Relaxed surfaces of BiNiO4 (I41md)

Miller indices refer to the conventional cell with roughly a = 6.9 Å, c = 6.3 Å. A slab's termination, or an adsorbate's site, needn't be the most stable one. Unless it was free, the lattice is the bulk crystal's, which may come from another functional.

A (100) slab with H added as an adsorbate (6 Bi, 1 H, 6 Ni and 24 O atoms, net moment 3 μB), relaxed in r2SCAN+U with the first 12 atoms held:
37
Lattice="6.1684 0 0 0 6.7582 0 0 0 23.7892" pbc="T T F"
O 4.419 0 6.025
O 1.725 6.754 5.996
O 6.055 2.15 7.015
O 6.052 4.612 7.024
Bi 6.146 0.003 7.125
O 3.178 2.088 7.226
O 3.177 4.679 7.236
Ni 3.042 0 7.293
Bi 1.538 3.383 7.328
Ni 4.588 3.381 7.354
O 1.569 0.004 8.525
O 4.521 0.005 8.545
O 1.409 3.423 9.386
O 4.742 3.414 9.36
Ni 1.465 0.041 10.639
Bi 4.622 0.033 10.637
O 0.081 1.341 10.587
O 2.953 1.314 10.607
Bi 3.096 3.412 10.653
Ni 6.128 3.402 10.653
O 0.071 5.487 10.678
O 2.939 5.509 10.689
O 1.415 3.368 11.93
O 4.744 3.367 11.942
O 1.57 0.142 12.693
O 4.518 0.111 12.77
Ni 4.608 3.448 13.938
Bi 0.019 0.073 14.002
Bi 1.59 3.452 13.991
Ni 3.009 0.097 14.095
O 3.157 4.775 14.081
O 3.167 2.135 14.22
O 6.102 4.707 14.229
O 6.132 2.189 14.435
O 4.607 0.028 15.442
O 1.64 6.728 15.374
H 4.648 0.867 15.923

A (100) slab with H added as an adsorbate (6 Bi, 1 H, 6 Ni and 24 O atoms, net moment 5 μB), relaxed in r2SCAN+U with the first 12 atoms held:
37
Lattice="6.1684 0 0 0 6.7582 0 0 0 23.7892" pbc="T T F"
O 4.419 0 6.025
O 1.725 6.754 5.996
O 6.055 2.15 7.015
O 6.052 4.612 7.024
Bi 6.146 0.003 7.125
O 3.178 2.088 7.226
O 3.177 4.679 7.236
Ni 3.042 0 7.293
Bi 1.538 3.383 7.328
Ni 4.588 3.381 7.354
O 1.569 0.004 8.525
O 4.521 0.005 8.545
O 1.411 3.43 9.382
O 4.741 3.416 9.362
Ni 1.475 0.04 10.613
Bi 4.624 0.039 10.641
O 0.092 1.337 10.604
O 2.945 1.314 10.6
Ni 6.13 3.4 10.643
Bi 3.096 3.416 10.662
O 0.083 5.498 10.701
O 2.939 5.514 10.69
O 1.401 3.362 11.908
O 4.756 3.366 11.935
O 4.504 0.173 12.733
O 1.578 0.13 12.862
Ni 4.608 3.454 13.943
O 3.158 4.801 13.949
Bi 1.582 3.49 13.973
Ni 3.054 0.067 14.052
Bi 6.108 0.115 14.116
O 6.114 4.74 14.248
O 3.118 2.149 14.264
O 6.136 2.217 14.427
O 4.422 0.047 15.279
O 1.664 6.676 15.471
H 1.806 0.603 16.134

A (100) slab with H added as an adsorbate (6 Bi, 1 H, 6 Ni and 24 O atoms, net moment 7 μB), relaxed in r2SCAN+U with the first 12 atoms held:
37
Lattice="6.1684 0 0 0 6.7582 0 0 0 23.7892" pbc="T T F"
O 4.419 0 6.025
O 1.725 6.754 5.996
O 6.055 2.15 7.015
O 6.052 4.612 7.024
Bi 6.146 0.003 7.125
O 3.178 2.088 7.226
O 3.177 4.679 7.236
Ni 3.042 0 7.293
Bi 1.538 3.383 7.328
Ni 4.588 3.381 7.354
O 1.569 0.004 8.525
O 4.521 0.005 8.545
O 4.727 3.432 9.347
O 1.415 3.455 9.379
Ni 1.469 0.057 10.638
Bi 4.624 0.059 10.642
O 2.94 1.331 10.576
O 0.089 1.356 10.577
Bi 3.093 3.432 10.634
Ni 6.122 3.41 10.654
O 0.077 5.509 10.715
O 2.937 5.531 10.717
O 1.423 3.335 11.945
O 4.704 3.365 11.955
O 1.555 0.159 12.747
O 4.518 0.276 12.737
Ni 4.602 3.563 13.913
Bi 1.481 3.735 13.946
O 3.17 4.853 13.854
Ni 3.033 0.082 13.961
Bi 6.149 0.262 14.156
O 5.987 4.891 14.232
O 3.079 2.27 14.397
O 6.118 2.391 14.403
O 1.719 0.038 15.283
O 4.403 0.203 15.258
H 3.125 1.952 15.319

A (100) slab with H added as an adsorbate (6 Bi, 1 H, 6 Ni and 24 O atoms, net moment 7 μB), relaxed in r2SCAN+U with the first 12 atoms held:
37
Lattice="6.1684 0 0 0 6.7582 0 0 0 23.7892" pbc="T T F"
O 4.419 0 6.025
O 1.725 6.754 5.996
O 6.055 2.15 7.015
O 6.052 4.612 7.024
Bi 6.146 0.003 7.125
O 3.178 2.088 7.226
O 3.177 4.679 7.236
Ni 3.042 0 7.293
Bi 1.538 3.383 7.328
Ni 4.588 3.381 7.354
O 1.569 0.004 8.525
O 4.521 0.005 8.545
O 1.414 3.414 9.381
O 4.73 3.404 9.358
Ni 1.473 0.033 10.623
Bi 4.621 0.028 10.634
O 0.087 1.33 10.618
O 2.946 1.304 10.619
Ni 6.126 3.387 10.646
Bi 3.095 3.41 10.659
O 0.084 5.49 10.699
O 2.935 5.508 10.682
O 1.406 3.345 11.913
O 4.743 3.374 11.946
O 4.511 0.154 12.733
O 1.582 0.11 12.841
Ni 4.605 3.431 13.948
O 3.163 4.77 13.904
Ni 3.066 0.041 14.043
Bi 1.58 3.46 13.969
Bi 6.114 0.086 14.11
O 3.104 2.123 14.32
O 6.127 4.715 14.297
O 6.118 2.196 14.394
O 4.439 0.014 15.283
O 1.684 6.673 15.458
H 1.843 0.675 16.033

A (100) slab with H added as an adsorbate (6 Bi, 1 H, 6 Ni and 24 O atoms, net moment 7 μB), relaxed in r2SCAN+U with the first 12 atoms held:
37
Lattice="6.1684 0 0 0 6.7582 0 0 0 23.7892" pbc="T T F"
O 4.419 0 6.025
O 1.725 6.754 5.996
O 6.055 2.15 7.015
O 6.052 4.612 7.024
Bi 6.146 0.003 7.125
O 3.178 2.088 7.226
O 3.177 4.679 7.236
Ni 3.042 0 7.293
Bi 1.538 3.383 7.328
Ni 4.588 3.381 7.354
O 1.569 0.004 8.525
O 4.521 0.005 8.545
O 4.706 3.392 9.344
O 1.423 3.396 9.38
Ni 1.478 0.014 10.632
Bi 4.62 0.011 10.631
O 2.945 1.281 10.642
Bi 3.094 3.391 10.641
O 0.084 1.307 10.674
Ni 6.12 3.386 10.661
O 0.084 5.474 10.705
O 2.941 5.502 10.675
O 1.429 3.366 11.943
O 4.679 3.384 11.964
O 1.603 0.061 12.724
O 4.496 0.054 12.807
Ni 4.545 3.429 13.928
Ni 2.99 0.034 14.04
Bi 1.529 3.426 13.983
Bi 6.166 0.046 14.063
O 3.112 4.747 14.088
O 3.111 2.111 14.229
O 6.034 2.175 14.335
O 6.038 4.685 14.269
O 1.638 0.022 15.301
O 4.435 0.016 15.403
H 4.356 0.873 15.844

A (100) slab with H added as an adsorbate (6 Bi, 1 H, 6 Ni and 24 O atoms, net moment 7 μB), relaxed in r2SCAN+U with the first 12 atoms held:
37
Lattice="6.1684 0 0 0 6.7582 0 0 0 23.7892" pbc="T T F"
O 4.419 0 6.025
O 1.725 6.754 5.996
O 6.055 2.15 7.015
O 6.052 4.612 7.024
Bi 6.146 0.003 7.125
O 3.178 2.088 7.226
O 3.177 4.679 7.236
Ni 3.042 0 7.293
Bi 1.538 3.383 7.328
Ni 4.588 3.381 7.354
O 1.569 0.004 8.525
O 4.521 0.005 8.545
O 1.409 3.422 9.381
O 4.737 3.411 9.358
Ni 1.474 0.027 10.622
Bi 4.624 0.031 10.639
O 0.093 1.325 10.614
O 2.938 1.306 10.613
Ni 6.129 3.397 10.643
Bi 3.096 3.406 10.655
O 0.086 5.485 10.688
O 2.941 5.506 10.682
O 1.404 3.368 11.906
O 4.747 3.374 11.937
O 4.506 0.14 12.727
O 1.572 0.1 12.854
Ni 4.604 3.43 13.945
Bi 1.574 3.465 13.967
O 3.146 4.78 14.008
Ni 3.046 0.06 14.06
Bi 6.1 0.081 14.117
O 3.112 2.12 14.235
O 6.108 4.713 14.258
O 6.13 2.198 14.41
O 4.427 0.036 15.289
O 1.639 6.681 15.484
H 1.744 0.657 16.101

A (100) slab (6 Bi, 6 Ni and 24 O atoms, net moment 6 μB), relaxed in r2SCAN+U with the first 12 atoms held:
36
Lattice="6.1684 0 0 0 6.7582 0 0 0 23.7892" pbc="T T F"
O 4.419 0 6.025
O 1.725 6.754 5.996
O 6.055 2.15 7.015
O 6.052 4.612 7.024
Bi 6.146 0.003 7.125
O 3.178 2.088 7.226
O 3.177 4.679 7.236
Ni 3.042 0 7.293
Bi 1.538 3.383 7.328
Ni 4.588 3.381 7.354
O 1.569 0.004 8.525
O 4.521 0.005 8.545
O 1.405 3.384 9.382
O 4.743 3.378 9.358
Ni 1.475 0.005 10.645
Bi 4.627 0.007 10.644
O 0.09 1.307 10.646
O 2.943 1.289 10.641
Bi 3.095 3.385 10.645
Ni 6.127 3.386 10.644
O 0.087 5.463 10.644
O 2.943 5.482 10.645
O 1.404 3.387 11.906
O 4.743 3.39 11.933
O 4.519 0.018 12.741
O 1.568 0.012 12.762
Ni 4.586 3.394 13.936
Ni 3.039 0.011 13.994
Bi 1.536 3.399 13.961
O 3.174 2.102 14.07
O 3.176 4.695 14.053
Bi 6.144 0.016 14.161
O 6.054 2.163 14.277
O 6.05 4.625 14.263
O 1.722 0.006 15.29
O 4.418 0.012 15.262
